HfTaNb4B8 (C2/m)

HfTaNb4B8 was derived from HfNb2B4 (Immm; itself a constructed crystal) by replacing 50% of the Hf by Ta in an ordered pattern.

VASP relaxed the cell in r2SCAN, with PBE PAW potentials (B, Nb_sv, Hf_pv, Ta_pv), a 520 eV cutoff, Gaussian smearing of 0.1 eV. A copy was also relaxed with the machine-learned potential PET-OMat-S.

Computing times, on virtual CPUs of a shared Intel Xeon server
Method | k-points | One run
r2SCAN (VASP) | 7×7×7 | not given
OFR2 (VASP) | 7×7×7 | not given
SCAN (GPAW) | 7×7×7 | 12 min on 8 CPUs
PET-OMat-S | n/a | under 1 s on 1 CPU
One run is the wall time to compute the 14-atom cell from scratch, at fixed geometry with those k-points, plus any analysis of its bands, orbitals and charges, which differs between methods.

Optical values are for the mean permittivity over polarisations, from direct transitions, broadened by 0.1 eV or more, and lack excitons, local fields and phonons. They have a k-mesh of their own (10×10×10), which can leave them a few per cent off. Free electrons have Gaussian fillings of 0.2 eV here, and an assumed damping of 0.1 eV. In tests on known metals, the reflectance of orange or red light was typically 5 points off, but up to 30 in coloured ones such as copper and gold. In tests on known crystals, the index and extinction at 193 nm were typically 0.1 off, and at times 0.6. The density of states is a broadened average over interpolated bands, and can be 20% or more from the value at the Fermi level itself.

data_HfTaNb4B8
_symmetry_space_group_name_H-M 'C2/m'
_symmetry_Int_Tables_number 12
_cell_length_a 4.581
_cell_length_b 14.113
_cell_length_c 4.582
_cell_angle_alpha 90
_cell_angle_beta 93.2
_cell_angle_gamma 90
loop_
_atom_site_label
_atom_site_fract_x
_atom_site_fract_y
_atom_site_fract_z
B1 0 0.0644 0.5
B2 0 0.4356 0
B3 0.2506 0.3676 0.2496
Nb1 0.2496 0.1855 0.25
Ta1 0 0 0
Hf1 0 0.5 0.5

At 0 K, PET-OMat-S finds no imaginary vibration in a supercell of 56 atoms. Its r2SCAN energy of mixing from HfNb2B4 and TaNb2B4 in the Immm structure is −3 meV/atom.

Property | Method and value
Formation energy (eV/atom) | r2SCAN gives −0.884, PET-OMat-S gives −0.813
Volume per atom (Å³) | r2SCAN gives 10.56, PET-OMat-S gives 10.70
Reflectance at 589 nm (%) | r2SCAN gives 53.0
Refractive index at 589 nm | r2SCAN gives 3.32
Extinction coefficient at 193 nm | r2SCAN gives 2.16
Bulk modulus (GPa) | PET-OMat-S gives 264
Density of states within 0.4 eV of E_F (states/eV per atom) | r2SCAN gives 0.24

It has no band gap in r2SCAN, and the states at the Fermi level are mainly Nb d. All-electron WC in the program Elk has no result, as it failed a test of convergence.